Relaxed surfaces of Sc4Sb3Te (Cmmm)

Miller indices refer to the conventional cell with roughly a = 8.3 Å, b = 11.8 Å, c = 4.2 Å. A slab's termination, or an adsorbate's site, needn't be the most stable one. Unless it was free, the lattice is the bulk crystal's, which may come from another functional.

A (010) slab (9 Sb, 12 Sc and 3 Te atoms), relaxed in r2SCAN+rVV10 with the first 8 atoms held:
24
Lattice="4.1416 0 0 0 8.2859 0 0 0 29.5805" pbc="T T F"
Sb 0 2.071 13.343
Sc 2.071 4.143 13.308
Sb 0 6.214 13.343
Sc 2.071 0 13.379
Sb 2.071 0 16.272
Sc 0 2.014 16.272
Te 2.071 4.143 16.272
Sc 0 6.271 16.272
Sb 0 2.064 7.372
Sb 0 6.222 7.372
Sc 2.071 0 7.601
Sc 2.071 4.143 7.615
Te 2.071 0 10.446
Sc 0 2.131 10.384
Sb 2.071 4.143 10.435
Sc 0 6.155 10.384
Sc 2.071 0 19.211
Sb 0 2.071 19.155
Sb 0 6.215 19.155
Sc 2.071 4.143 19.285
Sc 0 2.152 21.937
Sc 0 6.134 21.937
Te 2.071 0 22.288
Sb 2.071 4.143 22.328

A (201) slab (12 Sb, 16 Sc and 4 Te atoms), relaxed in r2SCAN+rVV10:
32
Lattice="8.2845 0 0 -0.0001 8.2845 0 0 0 23.7677" pbc="T T F"
Sb 5.182 1.03 7.326
Sb 1.03 5.182 7.326
Sb 5.179 5.179 7.31
Te 1.03 1.03 7.351
Sc 3.141 3.141 7.685
Sc 7.214 3.141 7.692
Sc 3.141 7.214 7.692
Sc 7.207 7.207 7.665
Sc 5.151 1.062 10.331
Sc 5.149 5.149 10.294
Sc 1.062 5.151 10.331
Sc 1.066 1.066 10.37
Sb 3.107 3.107 10.493
Sb 7.249 3.106 10.503
Sb 3.106 7.249 10.503
Te 7.25 7.25 10.498
Sb 1.037 1.037 13.274
Sb 5.179 1.037 13.265
Sb 1.037 5.179 13.265
Te 5.178 5.178 13.27
Sc 3.078 3.078 13.397
Sc 7.277 3.081 13.437
Sc 3.081 7.277 13.437
Sc 7.279 7.279 13.474
Sc 1.002 1.002 16.083
Sc 5.214 1.002 16.075
Sc 1.002 5.214 16.075
Sc 5.222 5.222 16.103
Te 3.114 3.114 16.417
Sb 7.246 3.113 16.442
Sb 3.113 7.246 16.442
Sb 7.249 7.249 16.458
